Relaxed structures: P4/mbm Mo3B2(110) on P63/mmc Cr2AlC(10-10)

4 cells of Mo3B2(110) on 3 of Cr2AlC(10-10), with [1-10] along [1-210]; the film is strained by +0.3% and −0.3% in the plane and +0.1% along its normal. The learned potential PET-MAD placed the film on the substrate, for up to three pairs of terminations. DFT then relaxed up to 6 Å on each side of the interface, with the rest of the substrate held and the rest of the film rigid, and the same atoms of each slab alone.

The interface (30 Al, 48 B, 30 C, 60 Cr and 72 Mo atoms), relaxed in r2SCAN+rVV10:
240
Lattice="8.4727 0 0 0 12.6033 0 0 0 38.4" pbc="T T F"
Al 0.001 9.453 7.015
Al 2.826 9.453 7.015
Al 5.65 9.453 7.015
Cr 1.414 7.415 7.906
Cr 4.238 7.415 7.906
Cr 7.062 7.415 7.906
Cr 1.412 11.487 7.908
Cr 4.237 11.487 7.908
Cr 7.061 11.487 7.908
C -0.001 0.086 8.355
C 2.824 0.086 8.355
C 5.648 0.086 8.355
C 0.002 6.215 8.352
C 2.826 6.215 8.352
C 5.65 6.215 8.352
Cr 1.413 1.02 9.303
Cr 4.237 1.02 9.303
Cr 7.062 1.02 9.303
Cr 1.414 5.283 9.305
Cr 4.238 5.283 9.305
Cr 7.063 5.283 9.305
Al 1.413 9.451 9.37
Al 4.237 9.451 9.37
Al 7.062 9.451 9.37
Al 0 3.152 9.968
Al 2.824 3.152 9.968
Al 5.648 3.152 9.968
Cr 0.001 7.343 10.092
Cr 2.825 7.343 10.092
Cr 5.649 7.343 10.092
Cr 0.004 11.563 10.094
Cr 2.828 11.563 10.094
Cr 5.652 11.563 10.094
C 1.414 0.038 10.907
C 4.238 0.038 10.907
C 7.062 0.038 10.907
C 1.413 6.263 10.908
C 4.237 6.263 10.908
C 7.061 6.263 10.908
Cr 0.001 1.098 11.73
Cr 2.825 1.098 11.73
Cr 5.649 1.098 11.73
Cr 0.002 5.206 11.729
Cr 2.826 5.206 11.729
Cr 5.65 5.206 11.729
Al 0 9.45 11.744
Al 2.824 9.45 11.744
Al 5.648 9.45 11.744
Al 1.412 3.148 12.507
Al 4.236 3.148 12.507
Al 7.061 3.148 12.507
Cr 1.413 7.364 12.529
Cr 4.238 7.364 12.529
Cr 7.062 7.364 12.529
Cr 1.415 11.543 12.527
Cr 4.239 11.543 12.527
Cr 7.063 11.543 12.527
C 0 0 13.327
C 2.824 0 13.327
C 5.648 0 13.327
C 0 6.302 13.327
C 2.824 6.302 13.327
C 5.648 6.302 13.327
Cr 1.41 1.026 14.189
Cr 4.239 1.027 14.189
Cr 7.061 1.031 14.199
Cr 1.409 5.275 14.189
Cr 4.239 5.274 14.189
Cr 7.061 5.271 14.198
Al 1.393 9.453 14.171
Al 4.256 9.453 14.172
Al 7.061 9.453 14.164
Al 2.821 3.151 14.697
Al 5.659 3.151 14.768
Al 8.466 3.151 14.771
Cr 2.824 7.428 14.936
Cr 2.825 11.477 14.936
Cr 5.659 7.403 14.976
Cr 8.462 7.403 14.977
Cr 5.659 11.502 14.975
Cr 8.463 11.502 14.976
C 1.405 6.417 15.799
C 4.244 6.417 15.799
C 7.061 6.385 15.845
C 1.406 12.489 15.799
C 4.244 12.489 15.799
C 7.06 12.52 15.845
Cr 2.825 0.923 16.581
Cr 0.006 0.963 16.643
Cr 5.644 0.964 16.646
Cr 0.005 5.338 16.643
Cr 5.645 5.337 16.642
Cr 2.824 5.38 16.576
Al 2.823 9.45 16.665
Al 4.152 3.155 16.843
Al 5.725 9.45 16.752
Al 8.398 9.45 16.75
Al 7.061 3.149 16.934
Al 1.497 3.152 16.853
Cr 1.375 7.497 17.46
Cr 4.272 7.497 17.456
Cr 1.375 11.404 17.455
Cr 4.273 11.403 17.45
Cr 7.061 7.374 17.568
Cr 7.062 11.526 17.562
C 2.824 6.522 18.169
C 2.824 12.374 18.166
C 5.663 6.475 18.487
C 8.457 6.48 18.502
C 5.665 12.418 18.485
C 8.456 12.418 18.498
Cr 7.065 1.332 18.719
Cr 7.064 4.961 18.72
Cr 1.471 0.934 18.905
Cr 4.175 0.917 18.927
Al 0.268 3.144 18.947
Al 5.38 3.141 18.937
Cr 1.47 5.349 18.894
Cr 4.175 5.357 18.906
Al 2.831 3.143 19.046
B 2.821 7.546 19.458
B 2.821 11.362 19.461
B 2.809 1.601 20.37
B 2.81 4.694 20.363
Mo 7.044 9.449 20.436
Mo 7.044 6.375 20.534
Mo 7.043 12.524 20.534
Mo 0.749 7.85 20.593
Mo 4.871 7.855 20.61
Mo 0.747 11.048 20.599
Mo 4.871 11.043 20.615
Mo 7.05 3.149 20.858
Mo 0.661 1.616 21.09
Mo 4.958 1.621 21.096
Mo 0.662 4.68 21.087
Mo 4.958 4.676 21.09
Mo 2.809 9.45 21.614
Mo 2.809 6.345 21.736
Mo 2.809 12.554 21.738
Mo 2.811 3.149 21.962
B 7.046 7.914 22.153
B 7.046 10.985 22.153
B 7.047 1.493 22.333
B 7.047 4.804 22.332
B 1.848 7.932 23.046
B 3.772 7.932 23.046
Mo 0.074 9.449 23.005
Mo 5.545 9.449 23.009
B 1.848 10.968 23.047
B 3.772 10.967 23.047
Mo 0.072 6.374 23.107
Mo 5.548 6.372 23.11
Mo 0.072 12.526 23.109
Mo 5.548 12.527 23.111
B 1.843 1.513 23.231
B 3.775 1.512 23.233
B 1.843 4.785 23.23
B 3.776 4.785 23.231
Mo 0.068 3.149 23.277
Mo 5.555 3.15 23.281
B 7.047 7.923 24.038
B 7.047 10.976 24.039
B 7.047 1.517 24.14
B 7.047 4.781 24.14
Mo 2.81 9.45 24.547
Mo 2.81 6.367 24.598
Mo 2.81 12.533 24.599
Mo 2.81 3.149 24.694
Mo 0.695 1.527 25.3
Mo 4.926 1.527 25.3
Mo 0.695 4.771 25.3
Mo 4.926 4.77 25.3
Mo 0.688 7.917 25.26
Mo 4.932 7.917 25.26
Mo 0.688 10.983 25.26
Mo 4.932 10.983 25.261
Mo 7.047 3.149 25.931
Mo 7.047 6.3 25.931
Mo 7.047 9.451 25.931
Mo 7.047 12.601 25.931
B 2.811 1.572 26.442
B 2.811 4.723 26.442
B 2.811 7.874 26.442
B 2.811 11.025 26.442
B 6.098 1.573 27.4
B 7.996 1.574 27.4
Mo 1.349 3.149 27.373
Mo 4.27 3.147 27.373
B 6.098 4.723 27.4
B 7.996 4.724 27.4
Mo 1.349 6.3 27.373
Mo 4.27 6.298 27.373
B 6.098 7.874 27.4
B 7.996 7.875 27.4
Mo 4.27 9.449 27.373
Mo 1.349 9.451 27.373
B 6.098 11.025 27.4
B 7.996 11.026 27.4
Mo 1.349 12.602 27.373
Mo 4.27 12.6 27.373
B 2.811 1.573 28.35
B 2.811 4.724 28.35
B 2.811 7.875 28.35
B 2.811 11.025 28.35
Mo 7.046 3.148 28.852
Mo 7.046 6.299 28.852
Mo 7.046 9.45 28.852
Mo 7.046 12.601 28.852
Mo 0.662 1.573 29.535
Mo 4.958 1.572 29.536
Mo 0.662 4.723 29.535
Mo 4.958 4.723 29.536
Mo 0.662 7.874 29.535
Mo 4.958 7.874 29.536
Mo 0.662 11.025 29.535
Mo 4.958 11.025 29.536
Mo 2.809 3.148 30.187
Mo 2.809 6.299 30.187
Mo 2.809 9.45 30.187
Mo 2.809 12.6 30.187
B 7.043 1.569 30.792
B 7.043 4.72 30.792
B 7.043 7.871 30.792
B 7.043 11.022 30.792
B 1.871 1.571 31.541
B 3.745 1.574 31.545
Mo 0.147 3.146 31.479
Mo 5.468 3.143 31.483
B 1.871 4.722 31.541
B 3.745 4.724 31.545
Mo 0.147 6.297 31.479
Mo 5.468 6.294 31.483
B 1.871 7.873 31.541
B 3.745 7.875 31.545
Mo 0.147 9.448 31.479
Mo 5.468 9.445 31.483
B 1.871 11.024 31.541
B 3.745 11.026 31.545
Mo 0.147 12.599 31.479
Mo 5.468 12.596 31.483

The strained slab of P4/mbm Mo3B2(110) alone (48 B and 72 Mo atoms), relaxed in r2SCAN+rVV10:
120
Lattice="8.4727 0 0 0 12.6033 0 0 0 25.6" pbc="T T F"
B 2.812 1.584 7.115
B 2.812 4.735 7.115
B 2.812 7.885 7.115
B 2.812 11.036 7.115
Mo 7.048 0.009 7.538
Mo 7.048 3.159 7.538
Mo 7.048 6.31 7.538
Mo 7.048 9.461 7.538
Mo 0.716 1.584 7.826
Mo 4.908 1.584 7.826
Mo 0.716 4.735 7.826
Mo 4.908 4.735 7.826
Mo 0.716 7.886 7.826
Mo 4.909 7.886 7.826
Mo 0.716 11.037 7.826
Mo 4.909 11.037 7.826
Mo 2.812 0.009 8.681
Mo 2.812 3.159 8.681
Mo 2.812 6.31 8.681
Mo 2.812 9.461 8.681
B 7.048 1.584 9.131
B 7.048 4.735 9.131
B 7.048 7.886 9.131
B 7.048 11.037 9.131
Mo 0.069 0.009 10.035
Mo 5.555 0.009 10.035
Mo 0.069 3.159 10.035
Mo 5.555 3.159 10.035
Mo 0.069 6.31 10.035
Mo 5.555 6.31 10.035
Mo 0.069 9.461 10.035
Mo 5.555 9.461 10.035
B 1.834 1.584 10.07
B 3.79 1.584 10.07
B 1.834 4.735 10.07
B 3.79 4.735 10.07
B 1.834 7.886 10.07
B 3.79 7.886 10.07
B 1.834 11.036 10.07
B 3.79 11.036 10.07
B 7.049 1.584 10.985
B 7.048 4.735 10.985
B 7.049 7.886 10.985
B 7.049 11.037 10.985
Mo 2.812 0.009 11.514
Mo 2.812 3.159 11.514
Mo 2.812 6.31 11.514
Mo 2.812 9.461 11.514
Mo 0.689 1.584 12.191
Mo 4.936 1.584 12.191
Mo 0.689 4.735 12.191
Mo 4.936 4.735 12.191
Mo 0.689 7.886 12.191
Mo 4.936 7.886 12.191
Mo 0.689 11.037 12.191
Mo 4.936 11.036 12.191
Mo 7.049 0.009 12.832
Mo 7.049 3.16 12.832
Mo 7.049 6.311 12.832
Mo 7.049 9.462 12.832
B 2.812 1.583 13.342
B 2.812 4.734 13.342
B 2.812 7.885 13.342
B 2.812 11.036 13.342
Mo 1.351 0.009 14.274
Mo 4.271 0.007 14.273
B 6.1 1.584 14.3
B 7.997 1.585 14.3
Mo 1.351 3.16 14.274
Mo 4.271 3.158 14.273
B 6.1 4.734 14.3
B 7.997 4.735 14.3
Mo 1.351 6.311 14.274
Mo 4.271 6.309 14.273
B 6.1 7.885 14.3
B 7.997 7.886 14.3
Mo 1.351 9.462 14.274
Mo 4.271 9.46 14.273
B 6.1 11.036 14.3
B 7.997 11.037 14.3
B 2.813 1.584 15.25
B 2.813 4.735 15.25
B 2.813 7.886 15.25
B 2.813 11.036 15.25
Mo 7.047 0.008 15.752
Mo 7.047 3.159 15.752
Mo 7.047 6.31 15.752
Mo 7.047 9.461 15.752
Mo 0.664 1.584 16.435
Mo 4.96 1.583 16.436
Mo 0.664 4.734 16.435
Mo 4.96 4.734 16.436
Mo 0.664 7.885 16.435
Mo 4.96 7.885 16.436
Mo 0.664 11.036 16.435
Mo 4.96 11.036 16.436
Mo 2.811 0.008 17.087
Mo 2.811 3.159 17.087
Mo 2.811 6.31 17.087
Mo 2.811 9.461 17.087
B 7.045 1.58 17.693
B 7.045 4.731 17.693
B 7.045 7.882 17.693
B 7.045 11.033 17.693
Mo 0.148 0.006 18.379
Mo 5.47 0.004 18.383
B 1.873 1.582 18.441
B 3.746 1.585 18.445
Mo 0.148 3.157 18.379
Mo 5.47 3.154 18.383
B 1.873 4.733 18.441
B 3.746 4.736 18.445
Mo 0.148 6.308 18.379
Mo 5.47 6.305 18.383
B 1.873 7.884 18.441
B 3.746 7.886 18.445
Mo 0.148 9.459 18.379
Mo 5.47 9.456 18.383
B 1.873 11.035 18.441
B 3.746 11.037 18.445

The interface (30 Al, 48 B, 30 C, 60 Cr and 72 Mo atoms), relaxed in r2SCAN+rVV10:
240
Lattice="8.4727 0 0 0 12.6033 0 0 0 38.4" pbc="T T F"
Al 0.001 9.453 6.601
Al 2.826 9.453 6.601
Al 5.65 9.453 6.601
Cr 1.414 7.415 7.492
Cr 4.238 7.415 7.492
Cr 7.062 7.415 7.492
Cr 1.412 11.487 7.494
Cr 4.237 11.487 7.494
Cr 7.061 11.487 7.494
C -0.001 0.086 7.941
C 2.824 0.086 7.941
C 5.648 0.086 7.941
C 0.002 6.215 7.938
C 2.826 6.215 7.938
C 5.65 6.215 7.938
Cr 1.413 1.02 8.889
Cr 4.237 1.02 8.889
Cr 7.062 1.02 8.889
Cr 1.414 5.283 8.891
Cr 4.238 5.283 8.891
Cr 7.063 5.283 8.891
Al 1.413 9.451 8.956
Al 4.237 9.451 8.956
Al 7.062 9.451 8.956
Al 0 3.152 9.554
Al 2.824 3.152 9.554
Al 5.648 3.152 9.554
Cr 0.001 7.343 9.678
Cr 2.825 7.343 9.678
Cr 5.649 7.343 9.678
Cr 0.004 11.563 9.68
Cr 2.828 11.563 9.68
Cr 5.652 11.563 9.68
C 1.414 0.038 10.493
C 4.238 0.038 10.493
C 7.062 0.038 10.493
C 1.413 6.263 10.494
C 4.237 6.263 10.494
C 7.061 6.263 10.494
Cr 0.001 1.098 11.316
Cr 2.825 1.098 11.316
Cr 5.649 1.098 11.316
Cr 0.002 5.206 11.315
Cr 2.826 5.206 11.315
Cr 5.65 5.206 11.315
Al 0 9.45 11.33
Al 2.824 9.45 11.33
Al 5.648 9.45 11.33
Al 1.412 3.148 12.093
Al 4.236 3.148 12.093
Al 7.061 3.148 12.093
Cr 1.413 7.364 12.115
Cr 4.238 7.364 12.115
Cr 7.062 7.364 12.115
Cr 1.415 11.543 12.113
Cr 4.239 11.543 12.113
Cr 7.063 11.543 12.113
C 0 0 12.913
C 2.824 0 12.913
C 5.648 0 12.913
C 0 6.302 12.913
C 2.824 6.302 12.913
C 5.648 6.302 12.913
Cr 7.061 1.018 13.741
Cr 1.413 1.047 13.765
Cr 4.236 1.047 13.765
Cr 1.409 5.264 13.787
Cr 4.24 5.264 13.787
Cr 7.061 5.296 13.779
Al 1.427 9.453 13.774
Al 4.222 9.453 13.773
Al 7.061 9.455 13.76
Al 5.717 3.148 14.284
Al 8.405 3.148 14.283
Al 2.825 3.16 14.411
Cr 0.015 11.495 14.534
Cr 5.634 11.495 14.534
Cr 0.012 7.414 14.558
Cr 2.825 7.39 14.555
Cr 5.637 7.414 14.558
Cr 2.825 11.515 14.552
C 1.397 6.389 15.421
C 4.252 6.389 15.421
C 7.061 6.437 15.419
C 1.405 12.537 15.392
C 4.244 12.537 15.392
C 7.061 12.497 15.373
Cr 2.825 1.058 16.142
Cr 5.679 0.966 16.178
Cr 8.443 0.966 16.179
Cr 2.825 5.28 16.176
Cr 5.688 5.414 16.288
Cr 8.434 5.415 16.289
Al 0.013 9.471 16.314
Al 5.637 9.471 16.314
Al 1.112 3.181 16.419
Al 4.537 3.181 16.42
Al 2.825 9.469 16.362
Al 7.061 3.182 16.58
Cr 7.061 11.51 17.023
Cr 1.443 7.429 17.089
Cr 4.206 7.428 17.089
Cr 7.061 7.458 17.105
Cr 1.422 11.518 17.075
Cr 4.227 11.519 17.076
C 2.825 6.354 17.901
C 5.667 12.444 17.946
C 8.456 12.444 17.947
C 2.825 12.576 17.862
Al 2.824 3.179 17.954
C 0.004 6.578 18.079
C 5.645 6.577 18.079
Cr 1.361 1.175 18.282
Cr 4.288 1.176 18.281
Cr 1.347 5.152 18.331
Cr 4.302 5.152 18.332
Cr 7.061 0.886 18.767
Al 5.765 3.124 18.823
Al 8.358 3.124 18.822
Cr 7.061 5.453 18.865
Mo 2.824 9.252 19.905
Mo 0.533 7.548 20.032
Mo 5.116 7.548 20.033
Mo 2.826 12.415 20.08
Mo 2.825 6.168 20.173
Mo 2.826 2.989 20.304
Mo 0.642 10.872 20.301
Mo 5.008 10.871 20.302
Mo 0.717 1.404 20.62
Mo 4.933 1.403 20.62
Mo 0.707 4.609 20.694
Mo 4.943 4.608 20.695
Mo 7.062 9.249 21.22
Mo 7.062 2.993 21.305
Mo 7.061 12.434 21.321
Mo 7.062 6.154 21.363
B 2.825 10.814 21.626
B 2.826 7.772 21.673
B 2.825 1.353 21.836
B 2.825 4.622 21.858
B 6.102 7.749 22.64
B 8.021 7.749 22.64
Mo 1.326 9.289 22.555
Mo 4.324 9.289 22.555
B 6.105 10.829 22.602
B 8.018 10.829 22.601
B 6.114 1.389 22.717
B 8.009 1.389 22.717
B 6.114 4.577 22.747
B 8.009 4.577 22.747
Mo 1.334 6.211 22.695
Mo 4.317 6.211 22.695
Mo 1.347 12.383 22.668
Mo 4.304 12.383 22.668
Mo 1.343 2.978 22.781
Mo 4.308 2.978 22.781
B 2.825 7.774 23.579
B 2.825 10.813 23.56
B 2.825 1.369 23.665
B 2.825 4.604 23.679
Mo 7.061 9.288 24.123
Mo 7.061 2.976 24.177
Mo 7.061 6.164 24.197
Mo 7.061 12.402 24.18
Mo 0.698 1.375 24.822
Mo 4.952 1.374 24.822
Mo 0.701 4.588 24.83
Mo 4.95 4.587 24.83
Mo 0.708 7.749 24.803
Mo 4.942 7.748 24.804
Mo 0.707 10.831 24.788
Mo 4.944 10.83 24.789
Mo 2.826 2.986 25.462
Mo 2.826 6.137 25.462
Mo 2.826 9.287 25.462
Mo 2.826 12.438 25.462
B 7.062 1.409 25.973
B 7.062 4.56 25.973
B 7.062 7.711 25.973
B 7.062 10.862 25.973
B 1.871 1.41 26.933
B 3.779 1.41 26.933
Mo 0.047 2.988 26.932
Mo 5.601 2.981 26.933
B 1.871 4.561 26.933
B 3.779 4.561 26.933
Mo 0.047 6.139 26.932
Mo 5.601 6.132 26.933
B 1.871 7.711 26.933
B 3.779 7.712 26.933
Mo 0.047 9.29 26.932
Mo 5.601 9.282 26.933
B 1.871 10.862 26.933
B 3.779 10.863 26.933
Mo 0.047 12.441 26.932
Mo 5.601 12.433 26.933
B 7.061 1.41 27.88
B 7.061 4.561 27.88
B 7.061 7.711 27.88
B 7.061 10.862 27.88
Mo 2.825 2.984 28.415
Mo 2.825 6.135 28.415
Mo 2.825 9.286 28.415
Mo 2.825 12.437 28.415
Mo 0.708 1.408 29.051
Mo 4.941 1.408 29.051
Mo 0.708 4.559 29.051
Mo 4.941 4.559 29.051
Mo 0.708 7.71 29.051
Mo 4.941 7.71 29.051
Mo 0.708 10.861 29.051
Mo 4.941 10.861 29.051
Mo 7.061 2.984 29.735
Mo 7.061 6.135 29.735
Mo 7.061 9.286 29.735
Mo 7.061 12.437 29.735
B 2.825 1.405 30.149
B 2.825 4.556 30.149
B 2.825 7.707 30.149
B 2.825 10.858 30.149
B 6.151 1.408 31.077
B 7.969 1.412 31.081
Mo 1.359 2.981 31.147
Mo 4.288 2.979 31.148
B 6.151 4.559 31.077
B 7.969 4.563 31.081
Mo 1.359 6.132 31.147
Mo 4.288 6.13 31.148
B 6.151 7.71 31.077
B 7.969 7.713 31.081
Mo 1.359 9.283 31.147
Mo 4.288 9.28 31.148
B 6.151 10.861 31.077
B 7.969 10.864 31.081
Mo 1.359 12.434 31.147
Mo 4.288 12.431 31.148
B 2.825 1.405 31.864
B 2.825 4.556 31.864
B 2.825 7.707 31.864
B 2.825 10.858 31.864

The strained slab of P4/mbm Mo3B2(110) alone (48 B and 72 Mo atoms), relaxed in r2SCAN+rVV10:
120
Lattice="8.4727 0 0 0 12.6033 0 0 0 25.6" pbc="T T F"
Mo 2.829 2.965 6.96
Mo 2.829 6.115 6.96
Mo 2.829 9.266 6.96
Mo 2.829 12.417 6.96
Mo 0.736 1.389 7.314
Mo 4.922 1.389 7.314
Mo 0.736 4.54 7.314
Mo 4.922 4.54 7.314
Mo 0.736 7.691 7.314
Mo 4.921 7.691 7.314
Mo 0.736 10.842 7.314
Mo 4.921 10.842 7.314
Mo 7.066 2.965 8.09
Mo 7.066 6.116 8.09
Mo 7.066 9.266 8.09
Mo 7.066 12.417 8.09
B 2.829 1.389 8.565
B 2.829 4.54 8.565
B 2.829 7.691 8.565
B 2.829 10.842 8.565
B 6.116 1.389 9.445
B 8.014 1.389 9.446
B 6.116 4.54 9.445
B 8.014 4.54 9.446
B 6.116 7.691 9.445
B 8.014 7.691 9.446
B 6.116 10.842 9.445
B 8.014 10.842 9.446
Mo 1.331 2.965 9.457
Mo 4.327 2.964 9.457
Mo 1.331 6.115 9.457
Mo 4.327 6.115 9.457
Mo 1.331 9.266 9.457
Mo 4.327 9.266 9.457
Mo 1.331 12.417 9.457
Mo 4.327 12.417 9.457
B 2.829 1.389 10.42
B 2.829 4.54 10.42
B 2.829 7.691 10.42
B 2.829 10.842 10.42
Mo 7.065 2.965 10.953
Mo 7.065 6.116 10.953
Mo 7.065 9.267 10.953
Mo 7.065 12.417 10.953
Mo 0.706 1.39 11.589
Mo 4.952 1.389 11.589
Mo 0.706 4.541 11.589
Mo 4.952 4.539 11.589
Mo 0.706 7.692 11.589
Mo 4.952 7.69 11.589
Mo 0.706 10.842 11.589
Mo 4.952 10.841 11.589
Mo 2.829 2.965 12.241
Mo 2.829 6.116 12.241
Mo 2.829 9.267 12.241
Mo 2.829 12.418 12.241
B 7.065 1.389 12.751
B 7.065 4.54 12.751
B 7.065 7.691 12.751
B 7.065 10.841 12.751
B 1.875 1.389 13.711
B 3.783 1.39 13.711
Mo 0.051 2.968 13.71
Mo 5.605 2.96 13.712
B 1.875 4.54 13.711
B 3.783 4.541 13.711
Mo 0.051 6.119 13.71
Mo 5.605 6.111 13.712
B 1.875 7.691 13.711
B 3.783 7.692 13.711
Mo 0.051 9.269 13.71
Mo 5.605 9.262 13.712
B 1.875 10.842 13.711
B 3.783 10.842 13.711
Mo 0.051 12.42 13.71
Mo 5.605 12.413 13.712
B 7.064 1.389 14.658
B 7.064 4.54 14.658
B 7.064 7.691 14.658
B 7.064 10.842 14.658
Mo 2.828 2.964 15.193
Mo 2.828 6.115 15.193
Mo 2.828 9.266 15.193
Mo 2.828 12.416 15.193
Mo 0.712 1.388 15.83
Mo 4.945 1.388 15.83
Mo 0.712 4.539 15.83
Mo 4.945 4.539 15.83
Mo 0.712 7.69 15.83
Mo 4.945 7.69 15.83
Mo 0.712 10.84 15.83
Mo 4.945 10.841 15.83
Mo 7.064 2.964 16.514
Mo 7.064 6.115 16.514
Mo 7.064 9.265 16.514
Mo 7.064 12.416 16.514
B 2.829 1.385 16.928
B 2.829 4.536 16.928
B 2.829 7.687 16.928
B 2.829 10.837 16.928
B 6.155 1.388 17.856
B 7.973 1.391 17.86
Mo 1.362 2.961 17.926
Mo 4.291 2.958 17.927
B 6.155 4.538 17.856
B 7.973 4.542 17.86
Mo 1.362 6.112 17.926
Mo 4.291 6.109 17.927
B 6.155 7.689 17.856
B 7.973 7.693 17.86
Mo 1.362 9.262 17.926
Mo 4.291 9.26 17.927
B 6.155 10.84 17.856
B 7.973 10.844 17.86
Mo 1.362 12.413 17.926
Mo 4.291 12.411 17.927
B 2.829 1.385 18.642
B 2.829 4.536 18.642
B 2.829 7.687 18.642
B 2.829 10.837 18.642
